Relaxed surfaces of ZrTi5N6 (C2/m)

Miller indices refer to the conventional cell with roughly a = 5.3 Å, b = 9.2 Å, c = 5.3 Å, beta = 109.5°. A slab's termination, or an adsorbate's site, needn't be the most stable one. Unless it was free, the lattice is the bulk crystal's, which may come from another functional.

A (131) slab with O added as an adsorbate (24 N, 1 O, 20 Ti and 4 Zr atoms), relaxed in r2SCAN with the first 24 atoms held:
49
Lattice="6.8025 0 0 -2.7097 8.1566 0 0 0 21.5622" pbc="T T F"
N -0.675 2.037 6.239
N 2.039 0.737 6.277
N 3.412 3.399 6.3
N 0.708 4.702 6.277
N 4.725 6.095 6.274
Zr 0.021 6.798 6.313
N 2.113 7.497 6.285
Ti 2.786 5.388 6.437
Ti 6.757 0.024 6.451
Ti 4.08 1.419 6.465
Ti 1.393 2.726 6.463
Ti 5.436 4.034 6.451
N 1.425 2.737 8.446
N -1.361 4.136 8.429
N 2.742 5.436 8.36
N 0.021 6.797 8.419
N -2.686 8.099 8.436
Ti 2.058 0.67 8.511
N 4.03 1.336 8.452
Zr -0.67 2.036 8.502
Ti 3.405 3.385 8.491
Ti 0.689 4.768 8.502
Ti -2.008 6.125 8.49
Ti 2.05 7.479 8.496
Ti -1.347 4.145 10.55
Ti -0.033 6.779 10.549
Ti -2.66 8.105 10.548
N 2.054 0.676 10.649
Ti 4.079 1.346 10.568
Ti 1.364 2.707 10.555
N 3.426 3.341 10.646
N 0.658 4.742 10.632
Zr 2.776 5.452 10.566
N -1.964 6.136 10.598
N 2.045 7.528 10.639
N 6.124 2.038 10.708
Ti 6.089 2.071 12.616
Ti 3.427 3.416 12.613
Ti 0.657 4.751 12.603
Ti 2.106 7.461 12.611
N 5.446 4.054 12.722
N 0.056 6.742 12.738
N 4.037 8.145 12.737
Zr 2.038 0.655 12.761
N 4.142 1.375 12.777
N 1.348 2.764 12.769
N 2.703 5.419 12.791
Ti 4.764 6.055 13.228
O -1.973 6.131 14.859

A (131) slab with O added as an adsorbate (24 N, 1 O, 20 Ti and 4 Zr atoms), relaxed in r2SCAN with the first 24 atoms held:
49
Lattice="6.8025 0 0 -2.7097 8.1566 0 0 0 21.5622" pbc="T T F"
N -0.675 2.037 6.239
N 2.039 0.737 6.277
N 3.412 3.399 6.3
N 0.708 4.702 6.277
N 4.725 6.095 6.274
Zr 0.021 6.798 6.313
N 2.113 7.497 6.285
Ti 2.786 5.388 6.437
Ti 6.757 0.024 6.451
Ti 4.08 1.419 6.465
Ti 1.393 2.726 6.463
Ti 5.436 4.034 6.451
N 1.425 2.737 8.446
N -1.361 4.136 8.429
N 2.742 5.436 8.36
N 0.021 6.797 8.419
N -2.686 8.099 8.436
Ti 2.058 0.67 8.511
N 4.03 1.336 8.452
Zr -0.67 2.036 8.502
Ti 3.405 3.385 8.491
Ti 0.689 4.768 8.502
Ti -2.008 6.125 8.49
Ti 2.05 7.479 8.496
Zr 2.727 5.441 10.55
Ti 0.103 0.029 10.589
N 2.057 0.676 10.629
Ti 4.002 1.32 10.591
Ti 1.412 2.63 10.572
N 3.438 3.342 10.643
Ti -1.314 4.089 10.56
N 0.648 4.737 10.628
N -1.972 6.139 10.623
Ti -0.022 6.874 10.556
N 2.054 7.533 10.639
N -0.675 2.039 10.709
Ti 6.098 2.081 12.623
Ti 3.422 3.431 12.608
Ti 0.675 4.75 12.601
Ti -1.99 6.072 12.597
Ti 2.099 7.461 12.612
N 4.161 1.387 12.734
N 1.368 2.784 12.726
N -1.34 4.076 12.741
N 0.025 6.732 12.73
N 4.031 8.135 12.721
N 2.742 5.443 12.794
Zr 2.046 0.681 13.376
O 2.037 0.684 15.146

A (131) slab (24 N, 20 Ti and 4 Zr atoms), relaxed in r2SCAN with the first 24 atoms held:
48
Lattice="6.8025 0 0 -2.7097 8.1566 0 0 0 21.5622" pbc="T T F"
N -0.675 2.037 6.239
N 2.039 0.737 6.277
N 3.412 3.399 6.3
N 0.708 4.702 6.277
N 4.725 6.095 6.274
Zr 0.021 6.798 6.313
N 2.113 7.497 6.285
Ti 2.786 5.388 6.437
Ti 6.757 0.024 6.451
Ti 4.08 1.419 6.465
Ti 1.393 2.726 6.463
Ti 5.436 4.034 6.451
N 1.425 2.737 8.446
N -1.361 4.136 8.429
N 2.742 5.436 8.36
N 0.021 6.797 8.419
N -2.686 8.099 8.436
Ti 2.058 0.67 8.511
N 4.03 1.336 8.452
Zr -0.67 2.036 8.502
Ti 3.405 3.385 8.491
Ti 0.689 4.768 8.502
Ti -2.008 6.125 8.49
Ti 2.05 7.479 8.496
Ti 1.381 2.704 10.545
Ti 0.012 6.805 10.539
Ti -2.69 8.154 10.55
N 2.05 0.676 10.645
Ti 4.079 1.349 10.56
N 3.429 3.338 10.639
Ti -1.335 4.087 10.553
N 0.646 4.736 10.615
Zr 2.738 5.438 10.55
N -1.961 6.139 10.613
N 2.046 7.531 10.629
N -0.671 2.039 10.706
Ti 6.085 2.086 12.621
Ti 3.439 3.446 12.605
Ti 0.674 4.75 12.591
Ti -2.006 6.057 12.59
Ti 2.115 7.445 12.605
Zr 2.05 0.676 12.745
N 4.148 1.381 12.786
N 1.362 2.773 12.78
N -1.343 4.075 12.76
N 2.749 5.437 12.819
N 0.033 6.738 12.784
N 4.051 8.135 12.776

A (10-1) slab with O added as an adsorbate (24 N, 1 O, 20 Ti and 4 Zr atoms), relaxed in r2SCAN with the first 24 atoms held:
49
Lattice="6.083 0 0 0 9.1347 0 0 0 21.5571" pbc="T T F"
N 3.057 0 6.241
N 6.073 0 6.308
N 0.035 2.998 6.272
N 2.996 3.003 6.278
Zr 4.556 4.567 6.311
N 0.035 6.137 6.272
N 2.996 6.132 6.278
Ti 1.519 4.567 6.435
Ti 1.504 1.527 6.458
Ti 4.577 1.48 6.456
Ti 1.504 7.608 6.458
Ti 4.577 7.655 6.456
N 1.475 1.567 8.445
N 4.6 1.557 8.444
N 1.521 4.567 8.356
N 4.554 4.567 8.412
N 1.475 7.567 8.445
N 4.6 7.578 8.444
Ti 0.003 0 8.5
Zr 3.032 0 8.501
Ti 3.046 3.036 8.496
Ti 6.07 3.022 8.492
Ti 3.046 6.099 8.496
Ti 6.07 6.113 8.492
Ti 1.502 1.529 10.551
Ti 4.568 1.543 10.554
N 3.074 3.015 10.634
N 6.037 3.012 10.626
Zr 1.492 4.598 10.571
Ti 4.583 4.605 10.563
N 3.079 6.131 10.629
N 6.039 6.128 10.61
Ti 4.6 7.549 10.558
Ti 1.478 7.57 10.562
N 3.031 9.131 10.707
N 6.081 9.129 10.651
Ti 3.034 0.009 12.609
Ti 3.045 3.024 12.6
Ti 6.055 3.063 12.605
Ti 3.078 6.101 12.612
N 4.56 4.538 12.713
N 1.586 7.579 12.732
N 4.503 7.579 12.731
N 1.558 1.547 12.766
N 4.522 1.554 12.775
N 1.538 4.52 12.79
Zr 6.082 9.11 12.755
Ti 0.016 6.02 13.218
O 6.063 6.136 14.846

A (10-1) slab with O added as an adsorbate (24 N, 1 O, 20 Ti and 4 Zr atoms), relaxed in r2SCAN with the first 24 atoms held:
49
Lattice="6.083 0 0 0 9.1347 0 0 0 21.5571" pbc="T T F"
N 3.057 0 6.241
N 6.073 0 6.308
N 0.035 2.998 6.272
N 2.996 3.003 6.278
Zr 4.556 4.567 6.311
N 0.035 6.137 6.272
N 2.996 6.132 6.278
Ti 1.519 4.567 6.435
Ti 1.504 1.527 6.458
Ti 4.577 1.48 6.456
Ti 1.504 7.608 6.458
Ti 4.577 7.655 6.456
N 1.475 1.567 8.445
N 4.6 1.557 8.444
N 1.521 4.567 8.356
N 4.554 4.567 8.412
N 1.475 7.567 8.445
N 4.6 7.578 8.444
Ti 0.003 0 8.5
Zr 3.032 0 8.501
Ti 3.046 3.036 8.496
Ti 6.07 3.022 8.492
Ti 3.046 6.099 8.496
Ti 6.07 6.113 8.492
Zr 1.522 4.567 10.542
Ti 4.559 4.567 10.542
N 6.076 0 10.616
Ti 1.454 1.473 10.59
Ti 4.612 1.491 10.587
N 3.08 2.992 10.635
N 6.041 3.006 10.626
N 3.08 6.142 10.635
N 6.041 6.129 10.626
Ti 4.612 7.643 10.587
Ti 1.454 7.662 10.59
N 3.031 0 10.706
Ti 3.029 0 12.622
Ti 3.056 3.041 12.599
Ti 6.061 3.08 12.602
Ti 3.056 6.093 12.599
Ti 6.062 6.055 12.602
N 1.571 1.565 12.723
N 4.511 1.574 12.734
N 4.564 4.567 12.728
N 1.571 7.57 12.723
N 4.511 7.561 12.734
N 1.505 4.567 12.786
Zr 6.08 0 13.377
O 0.002 0.001 15.145

A (10-1) slab (24 N, 20 Ti and 4 Zr atoms), relaxed in r2SCAN with the first 24 atoms held:
48
Lattice="6.083 0 0 0 9.1347 0 0 0 21.5571" pbc="T T F"
N 3.057 0 6.241
N 6.073 0 6.308
N 0.035 2.998 6.272
N 2.996 3.003 6.278
Zr 4.556 4.567 6.311
N 0.035 6.137 6.272
N 2.996 6.132 6.278
Ti 1.519 4.567 6.435
Ti 1.504 1.527 6.458
Ti 4.577 1.48 6.456
Ti 1.504 7.608 6.458
Ti 4.577 7.655 6.456
N 1.475 1.567 8.445
N 4.6 1.557 8.444
N 1.521 4.567 8.356
N 4.554 4.567 8.412
N 1.475 7.567 8.445
N 4.6 7.578 8.444
Ti 0.003 0 8.5
Zr 3.032 0 8.501
Ti 3.046 3.036 8.496
Ti 6.07 3.022 8.492
Ti 3.046 6.099 8.496
Ti 6.07 6.113 8.492
Ti 1.507 1.53 10.561
Ti 4.565 1.545 10.562
N 3.077 2.999 10.616
N 6.037 3.009 10.617
Zr 1.521 4.566 10.555
Ti 4.549 4.567 10.558
N 3.077 6.135 10.616
N 6.037 6.125 10.618
Ti 1.507 7.604 10.56
Ti 4.564 7.59 10.562
N 3.032 0 10.705
N 6.081 0 10.65
Ti 3.034 0 12.621
Ti 3.05 3.042 12.598
Ti 6.057 3.088 12.6
Ti 6.057 6.045 12.599
Ti 3.049 6.093 12.598
Zr 6.081 0 12.747
N 1.557 1.564 12.778
N 4.518 1.569 12.783
N 1.496 4.568 12.813
N 4.563 4.567 12.75
N 1.557 7.571 12.777
N 4.517 7.565 12.784
